Relaxed structures: amorphous As17Ge14Se57Te12

A learned potential made each cell by melting and quenching, and DFT then relaxed it at 0 K.

A cell of the glass, with its volume free (As16Ge14Se56Te12), relaxed in r2SCAN+rVV10:
98
Lattice="14.4924 0 0 0 14.4924 0 0 0 14.4924" pbc="T T T"
Se 3.528 7.381 0.033
As 1.873 9.189 0.08
Se 10.897 0.605 0.228
Te 11.952 7.663 0.213
Te 7.038 4.57 0.316
Ge 7.494 0.926 0.649
Se 6.361 10.576 0.806
Se 9.08 13.712 0.883
Se 5.403 14.427 1.103
Ge 11.946 10.099 1.152
Te 3.355 3.533 1.271
As 2.235 5.951 1.43
Se 13.794 4.375 1.643
Te 7.921 6.826 1.678
Se 9.754 10.503 2.008
Se 7.724 2.798 2.086
As 0.571 8.527 2.167
Se 0.335 0.749 2.286
Te 10.655 6.63 2.381
Ge 1.089 2.965 2.547
Se 13.825 10.598 2.529
Se 2.594 9.258 3.295
Se 6.456 9.061 3.811
Se 4.384 6.113 3.974
Se 8.217 5.536 4.213
Te 4.651 3.604 4.303
Se 11.842 2.845 4.389
Se 11.69 13.378 4.378
Se 6.823 12.345 4.464
Te 10.148 10.187 4.557
Se 1.305 3.652 4.822
Se 13.125 6.609 4.853
Ge 6.472 6.919 4.869
Se 1.559 12.245 4.903
Ge 13.536 4.289 5.273
As 1.684 9.89 5.438
Ge 12.46 0.833 5.532
As 7.64 10.313 5.471
Se 0.301 0.628 5.937
Se 7.563 1.233 6.128
As 10.286 12.971 6.305
Se 3.841 10.262 6.431
Ge 6.567 13.612 6.45
Se 2.426 6.594 6.523
As 14.409 12.807 6.558
Se 4.742 3.88 6.936
Se 4.392 14.342 7.139
Se 6.383 7.316 7.21
Ge 12.816 6.641 7.258
Ge 4.133 8.076 7.307
Se 8.367 4.309 7.357
Se 11.314 10.955 7.411
Ge 5.706 1.82 7.535
Se 11.319 0.361 7.558
Se 13.536 4.394 7.649
Se 10.591 7.05 7.924
Se 14.018 8.354 8.432
Se 7.677 12.836 8.439
Se 2.114 2.248 8.473
Se 1.26 12.805 8.618
Ge 1.541 7.103 8.687
As 6.452 10.803 8.828
As 10.173 4.826 8.918
As 6.777 4.582 9.125
Ge 10.249 10.661 9.518
Se 3.53 8.061 9.601
Se 8.228 9.423 9.7
Se 6.335 2.218 9.772
As 2.815 3.916 10.078
Te 13.925 11.932 10.197
As 1.342 0.878 10.32
Se 0.962 5.455 10.265
Se 10.586 1.687 10.729
Se 8.583 5.294 10.655
Se 11.58 9.248 10.92
Se 1.202 10.133 10.923
As 4.999 11.275 10.897
Se 3.381 14.256 10.927
Se 10.288 12.528 11.001
Te 13.018 2.456 11.13
Se 1.683 2.793 11.918
Te 12.14 4.958 11.891
Se 5.406 9.158 11.987
Se 6.518 12.763 12.069
Te 0.255 8.494 12.608
As 10.512 10.707 12.596
Se 7.579 1.654 12.878
Ge 9.934 1.989 12.986
Se 0.4 13.931 13.148
As 7.383 9.79 13.199
As 2.777 14.455 13.277
Se 8.014 7.476 13.539
Se 12.339 11.61 13.845
Se 10.816 4.053 13.866
Se 3.144 12.17 13.962
Ge 5.464 12.477 14.202
Te 14.077 1.497 14.377
Se 0.492 5.382 14.364

A cell of the glass, with its volume free (As18Ge14Se58Te12), relaxed in r2SCAN+rVV10:
102
Lattice="14.5515 0 0 0 14.5515 0 0 0 14.5515" pbc="T T T"
Te 8.334 12.117 0.048
Ge 12.741 6.943 0.13
Se 4.725 0.042 0.237
As 8.06 7.964 0.35
Se 14.176 5.07 0.506
Se 10.465 4.39 0.93
Se 6.746 6.138 1.222
Ge 3.719 1.895 1.332
As 4.757 9.043 1.488
As 0.629 9.585 1.512
Se 13.414 12.519 1.518
As 9.571 2.548 1.929
As 11.436 11.151 2.041
Se 5.565 3.048 2.24
Te 11.313 7.179 2.331
Se 1.089 7.423 2.439
Se 12.6 1.485 2.594
Se 4.841 11.18 2.694
Se 8.59 9.907 3.035
Se 7.796 14.462 3.069
Se 2.532 1.168 3.305
Se 12.45 9.328 3.275
Se 4.301 4.719 3.351
Ge 12.742 13.786 3.386
Se 0.496 4.335 3.679
As 8.25 7.663 3.939
Se 10.801 12.568 3.924
Se 8.707 3.497 3.952
Ge 6.585 10.54 4.169
Ge 2.572 3.337 4.265
As 5.715 13.911 4.276
Ge 13.452 2.706 4.427
Ge 1.021 8.048 4.728
Ge 8.075 1.385 4.902
Se 1.13 10.44 4.967
Se 3.165 7.015 5.065
Se 14.392 13.748 5.113
Se 11.909 4.324 5.238
Se 6.287 8.399 5.181
Se 5.841 1.311 5.712
Se 9.795 7.352 5.769
Se 6.684 12.203 5.81
As 3.342 10.718 5.941
Se 13.63 7.623 6.013
Te 3.035 13.377 6.104
Se 13.791 1.162 6.238
Se 9.566 0.571 6.635
As 13.713 5.291 6.612
Se 2.506 3.325 6.656
Ge 3.121 5.628 6.984
As 8.923 9.103 7.166
Se 8.919 4.221 7.474
Se 5.352 5.566 7.774
Se 11.141 9.557 8.016
As 11.178 3.535 8.132
Se 4.511 13.816 8.115
Se 2.711 10.262 8.244
Se 1.6 6.837 8.33
Se 12.253 5.674 8.508
Te 8.076 0.409 8.695
As 5.636 8.7 8.711
Se 7.921 7.779 8.955
As 1.605 1.333 9.142
As 4.889 3.631 9.193
Se 0.883 13.572 9.151
Te 10.297 11.618 9.306
Ge 4.146 11.791 9.346
Ge 8.426 2.923 9.387
Se 6.32 10.87 9.534
Se 14.092 10.851 9.75
Se 14.242 2.417 10.146
Ge 2.766 6.71 10.383
Te 13.71 8.389 10.355
Se 10.507 3.225 10.487
Se 11.933 14.091 10.475
Se 6.73 3.916 10.724
Se 3.196 4.379 10.776
Se 4.76 7.966 10.844
Se 3.057 1.115 11.074
As 12.254 11.775 11.123
Ge 1.899 13.605 11.287
Te 9.073 9.352 11.465
Se 3.421 11.844 11.623
Ge 13.434 0.869 11.791
Se 1.068 7.556 11.887
Se 7.086 14.513 12.002
Te 8.473 6.825 12.604
As 9.157 1.014 12.726
Se 11.812 5.981 12.693
As 13.634 4.34 12.836
Se 0.3 13.882 13.005
As 5.628 1.563 13.087
Se 12.444 2.262 13.453
Te 5.389 5.726 13.585
Se 10.014 10.43 13.619
Te 7.765 2.827 14.194
Se 13.662 9.102 14.194
Se 6.25 9.515 14.211
Se 2.388 3.007 14.264
Te 2.772 9.571 14.428
Se 9.996 14.048 14.443
Te 2.824 5.557 14.453

A cell of the glass, with its volume free (As16Ge14Se56Te12), relaxed in r2SCAN+rVV10:
98
Lattice="14.3451 0 0 0 14.3451 0 0 0 14.3451" pbc="T T T"
Se 13.156 13.059 0.283
Ge 1.763 0.904 0.449
Se 4.157 7.354 0.568
Te 6.196 13.58 0.632
As 9.87 3.524 0.656
Se 1.275 9.327 0.655
Se 10.414 1.145 0.757
Se 7.143 9.534 0.86
As 3.637 9.71 0.935
Se 3.415 2.518 1.122
Te 11.087 9.892 1.331
Se 2.365 13.166 1.395
Se 14.205 1.761 1.577
Se 12.009 4.228 1.562
Se 9.183 6.761 1.937
As 0.23 12.15 1.996
Ge 1.588 3.096 2.537
Se 6.066 5.198 2.512
Te 0.888 5.609 2.529
Ge 11.348 6.196 2.717
Te 12.862 8.296 2.673
Se 9.154 12.391 2.998
Se 7.662 1.401 3.214
Te 6.099 10.061 3.17
As 6.967 13.391 3.212
As 8.241 5.25 3.593
As 8.68 10.15 3.802
Se 13.733 13.383 3.887
Se 2.649 11.164 4.192
As 5.228 6.61 4.304
As 4.33 2.95 4.555
Se 2.01 2.297 4.718
Se 11.299 5.371 4.977
Se 10.826 1.542 5.202
Se 7.456 6.873 5.233
As 1.354 8.703 5.269
Ge 0.765 12.037 5.258
Ge 8.463 1.475 5.455
Te 3.86 13.522 5.557
Se 4.129 4.998 5.786
Se 0.249 6.576 5.964
Se 14.006 10.168 6.219
Se 8.604 10.407 6.246
As 9.814 12.503 6.214
As 12.286 7.169 6.322
Se 5.018 1.424 6.362
Se 7.576 3.41 6.498
Te 5.211 9.361 6.524
Se 7.771 13.787 6.484
Se 1.696 13.56 6.893
Se 2.949 8.337 7.092
Se 13.696 2.782 7.171
Ge 11.699 1.528 7.444
As 9.698 4.186 7.483
Se 12.544 13.697 8
Te 5.197 11.951 8.054
Se 12.328 5.885 8.418
Se 10.544 12.614 8.544
Se 2.311 5.491 8.757
Se 8.512 5.806 8.829
Te 2.722 2.99 8.892
Se 10.126 2.32 9.021
Se 10.471 9.233 8.963
Se 3.127 11.146 9.17
As 0.267 2.115 9.312
Te 4.743 0.387 9.381
Ge 10.487 6.905 9.547
Se 13.992 10.649 9.552
Se 5.332 7.446 9.868
Se 6.865 3.157 10.401
Ge 12.052 9.828 10.632
Te 2.169 13.165 10.624
Ge 3.438 6.265 10.703
Se 13.889 3.87 10.778
Se 1.983 7.926 11.599
Te 7.552 10.22 11.635
Se 0.742 11.247 11.59
Se 12.44 0.501 11.694
Se 8.762 14.3 11.743
Se 12.822 7.9 11.813
Se 10.677 6.942 11.937
Se 5.076 14.284 11.884
Ge 6.934 1.432 12.04
As 5.905 8.17 12.113
Se 11.125 11.416 12.163
Ge 6.281 4.467 12.306
Se 1.474 1.318 12.444
Se 3.901 4.686 12.417
Se 10.338 3.61 12.584
Ge 10.464 1.259 12.738
As 13.624 2.387 12.655
Se 7.568 6.413 12.674
Se 4.085 10.732 13.133
As 12.783 10.794 13.797
Ge 6.328 11.241 13.777
Ge 2.027 7.351 13.884
Se 6.735 2.805 13.985
Se 0.577 5.544 14.33

A cell of the glass, with its volume free (As18Ge14Se58Te12), relaxed in r2SCAN+rVV10:
102
Lattice="14.5666 0 0 0 14.5666 0 0 0 14.5666" pbc="T T T"
Se 11.921 2.393 0.065
Ge 1.834 0.434 0.175
Te 2.637 11.308 0.475
Se 7.334 3.096 0.625
Te 9.326 6.841 0.627
Se 13.492 7.461 1.038
Se 14.408 13.957 0.964
Te 5.151 6.191 1.074
Ge 13.372 1.449 1.597
Te 6.144 10.339 1.559
Ge 1.161 7.53 1.76
Se 3.131 1.521 1.895
Ge 9.41 12.305 1.895
Te 5.062 14.375 1.944
Se 0.375 3.201 2.071
Se 11.775 12.098 2.124
Se 8.597 10.112 2.343
Se 1.733 9.54 2.904
Te 3.594 12.357 2.957
Se 6.523 6.787 3.153
Se 9.732 4.437 3.358
Se 6.034 2.866 3.472
Se 1.997 6.109 3.479
Se 8.656 13.894 3.491
Se 12.251 1.251 3.693
Ge 7.445 4.723 4.056
Ge 12.113 13.469 4.061
As 3.211 8.116 4.177
As 1.032 14.418 4.277
Se 10.23 7.863 4.365
Se 12.927 5.246 4.512
Se 14.113 12.639 5.032
As 9.995 12.779 5.18
As 10.655 5.635 5.251
Te 5.823 1.51 5.635
Se 0.481 1.845 5.622
Se 6.011 10.744 5.671
Se 14.531 8.646 5.814
Se 2.831 13.738 5.782
Te 6.696 8.343 6.197
Ge 13.999 6.349 6.326
Se 2.22 8.66 6.33
Se 10.859 9.066 6.271
Se 7.293 5.073 6.397
Te 8.496 2.808 6.898
Se 1.331 5.06 6.861
Ge 2.278 1.152 6.962
Se 9.616 14.295 7.01
Se 4.183 2.622 7.234
As 11.828 0.613 7.46
Ge 8.83 8.926 7.597
Ge 6.189 11.314 7.972
Se 10.71 3.75 8.072
Se 1.438 11.556 8.195
Se 12.747 6.754 8.348
Se 5.644 13.582 8.283
Se 12.504 13.059 8.391
Se 8.462 11.016 8.647
Se 9.178 7.074 9.023
As 5.213 7.725 9.021
Se 1.53 0.697 9.181
As 1.417 5.858 9.157
Ge 0.173 13.281 9.206
As 10.673 1.723 9.359
Se 4.708 10.073 9.373
As 0.945 9.598 9.529
Se 13.728 5.139 9.741
Se 6.504 4.838 9.832
Se 2.553 3.9 9.97
As 4.274 13.196 10.318
As 7.194 7.108 10.427
Se 13.309 10.047 10.422
Te 12.795 1.897 10.859
Ge 4.422 4.981 11.002
Se 4.301 0.908 11.073
Se 10.61 12.845 11.053
Se 4.02 7.289 11.217
Se 7.757 1.369 11.435
Se 0.068 13.364 11.584
Se 1.976 10.128 11.661
Se 6.028 12.601 11.876
Se 11.39 7.013 12.092
Se 9.613 4.063 12.221
Se 8.336 9.811 12.216
As 14.406 11.093 12.312
As 6.007 0.338 12.703
Te 11.491 0.387 12.791
Ge 9.767 11.667 12.838
Se 14.319 4.906 13.01
Se 1.25 2.032 13.087
Se 4.586 3.822 13.055
As 9.1 1.979 13.342
As 14.485 7.287 13.358
Ge 10.017 8.506 13.36
Se 3.146 13.37 13.633
As 6.707 4.836 13.809
As 11.03 5.292 13.78
Se 11.411 10.331 13.966
Te 6.072 8.507 14.131
Se 2.213 7.454 14.217
Se 8.707 13.206 14.378
As 1.37 3.956 14.524

A cell of the glass, with its volume free (As16Ge14Se56Te12), relaxed in r2SCAN+rVV10:
98
Lattice="14.3696 0 0 0 14.3696 0 0 0 14.3696" pbc="T T T"
Ge 10.613 0.525 0.09
Se 2.656 8.452 0.531
Ge 10.71 4.179 0.564
Se 3.285 0.562 0.85
Se 8.993 7.965 0.791
Se 12.241 9.497 0.838
Se 8.356 4.464 0.883
Ge 2.173 2.693 0.986
Se 3.571 4.594 1.036
Se 8.532 0.872 1.279
Ge 8.021 12.923 1.688
Te 12.367 14.238 1.829
Se 5.674 7.151 1.995
Se 0.835 11.081 2.196
Te 7.329 9.164 2.32
Ge 1.937 9.025 2.715
Se 9.663 11.556 2.684
Se 11.228 3.954 2.874
Te 0.748 2.855 3.146
As 9.118 5.171 3.089
Se 6.115 12.882 3.109
As 3.083 14.087 3.072
Se 0.738 6.993 3.175
Se 0.859 0.37 3.699
As 6.384 0.891 3.747
Se 11.4 7.827 3.754
Ge 4.864 7.511 4.183
Se 4.12 1.517 4.309
Se 7.718 3.631 4.411
Se 3.576 9.52 4.354
As 11.728 10.103 4.606
Ge 13.452 7.388 4.82
Se 8.372 11.591 4.975
Se 3.824 5.595 5.13
Se 6.828 8.109 5.413
Te 12.702 13.252 5.571
Te 10.19 14.336 5.819
Se 7.166 0.448 6.002
Se 11.175 2.403 6.076
Se 13.509 5.342 6.065
Se 13.562 9.413 6.065
Se 9.886 10.179 6.223
Se 4.58 12.931 6.202
Ge 9.175 3.656 6.302
Se 9.694 5.969 6.254
Te 2.078 12.38 6.732
As 5.517 5.489 6.935
Te 6.234 11.118 6.951
Te 0.286 1.966 7.232
As 6.083 2.306 7.178
Se 5.554 7.825 7.427
Ge 11.692 5.787 7.537
As 2.445 0.477 7.721
Se 13.446 12.553 7.917
As 1.942 5.313 7.974
Se 1.777 7.739 8.046
Se 8.041 3.041 8.328
Se 4.192 4.833 8.827
Se 12 7.675 8.948
Ge 13.98 0.3 9.066
Se 5.178 1.342 9.188
Se 11.362 4.112 9.178
Se 7.684 11.179 9.212
Se 3.901 10.808 9.353
Te 7.994 6.994 9.639
Se 1.783 0.03 10.001
As 6.997 -0.001 9.97
Se 0.973 5.016 10.14
Se 0.282 10.423 10.085
As 0.676 7.564 10.195
Ge 11.358 6.05 10.634
Ge 5.848 10.935 10.649
Se 12.397 0.901 10.677
As 5.682 7.504 10.783
Ge 2.351 10.324 11.118
Se 5.321 13.279 11.431
Se 2.57 8.042 11.731
Te 10.182 9.309 11.731
Se 7.896 1.194 11.913
As 9.348 6.819 11.862
As 12.799 13.209 12.022
Se 4.302 2.907 12.145
Se 6.456 4.029 12.119
Se 13.003 5.462 12.28
Se 6.103 9.371 12.361
Se 5.835 6.162 12.822
Se 10.575 13.084 12.847
Te 13.411 9.904 12.882
As 2.996 4.706 13.019
Se 2.591 11.826 12.963
Se 1.209 3.006 13.211
Se 11.226 2.518 13.31
As 6.483 14.365 13.446
Se 7.444 12.182 13.878
Se 11.896 6.157 14.234
Te 14.207 14.035 14.167
As 10.067 9.971 14.335
Ge 1.253 10.311 14.302

A cell of the glass, with its volume free (As18Ge14Se58Te12), relaxed in r2SCAN+rVV10:
102
Lattice="14.7133 0 0 0 14.7133 0 0 0 14.7133" pbc="T T T"
Ge 1.3 2.649 0
As 12.637 10.689 0.238
Te 9.109 0.345 0.349
Ge 5.773 12.655 0.381
Se 12.568 13.041 0.746
Se 14.036 1.743 0.985
Se 1.314 13.122 0.969
Se 12.762 6.72 1.12
Se 7.064 7.034 1.056
Se 10.623 9.977 1.349
As 10.573 5.755 1.491
Se 4.886 14.567 1.534
As 5.149 5.744 1.758
Se 1.76 6.445 1.833
Se 3.729 7.702 1.796
Se 5.248 10.733 1.8
Se 2.672 2.71 1.966
Se 11.185 3.546 2.128
Se 14.064 9.842 2.052
Te 8.677 3.201 2.594
As 12.155 8.52 2.655
Ge 0.533 2.372 2.937
Se 11.037 0.412 3.271
As 8.173 11.628 3.434
As 4.402 11.948 3.677
Se 14.524 4.386 3.961
Se 7.846 9.286 4.073
Se 5.256 5.637 4.187
As 11.633 12.971 4.233
Te 5.918 3.204 4.454
Se 0.094 0.849 4.679
Se 6.412 12.744 4.692
Se 0.378 11.593 4.941
Te 14.484 7.672 5.018
As 8.432 3.654 5.146
Te 4.11 9.478 5.105
Se 9.572 12.261 5.282
Ge 10.839 1.078 5.554
Ge 14.059 2.87 5.721
Te 13.265 10.04 5.786
As 6.668 9.726 6.071
Se 8.554 1.437 6.162
Se 11.766 3.107 6.298
Se 12.097 13.958 6.416
Se 2.57 6.294 6.744
Se 6.769 7.414 6.742
Se 13.406 6.343 6.926
Se 2.592 13.929 7.048
Ge 1.35 11.907 7.087
Se 4.153 4.632 7.31
Se 0.693 3.01 7.664
Te 3.003 9.963 7.659
Ge 0.661 5.379 7.878
Se 10.183 8.784 8.007
Se 8.772 5.223 8.172
Se 14.15 11.961 8.524
As 8.176 7.485 8.699
Se 5.823 12.192 8.741
As 5.726 1.692 8.794
Ge 3.778 13.321 9.027
Se 7.769 0.532 9.349
As 13.209 0.857 9.256
Ge 4.216 4.913 9.675
Se 11.655 13.875 9.819
Se 10.375 2.633 9.856
Se 4.299 7.243 10.14
Ge 11.212 8.248 10.084
Se 0.735 5.768 10.22
Se 4.181 0.581 10.27
Se 11.716 5.911 10.261
Se 13.529 8.811 10.264
Se 8.897 12.167 10.294
Se 6.002 3.5 10.407
As 9.578 4.835 10.43
Se 2.604 11.825 10.465
Ge 0.43 12.814 10.51
Se 0.508 0.446 10.577
Se 2.206 3.953 10.562
As 6.839 13.396 10.607
As 12.549 2.697 10.822
As 7.986 9.959 10.94
Se 7.041 6.352 11.975
Se 10.028 9.079 11.967
Te 10.552 14.326 12.188
Se 14.117 11.805 12.415
As 4.912 7.32 12.501
Te 13.451 7.862 12.732
Se 12.206 1.475 12.85
Se 6.699 10.22 12.857
Te 8.02 1.797 12.977
Se 2.595 1.325 13.232
Te 1.302 8.669 13.268
Se 4.282 12.589 13.251
Se 3.924 5.323 13.492
Se 0.225 4.564 13.714
Se 10.031 5.434 13.872
As 14.359 13.722 13.977
Ge 7.671 5.451 14.097
Ge 1.842 6.263 14.154
Te 8.185 12.502 14.182
Se 6.512 3.361 14.363
Ge 3.147 14.171 14.632
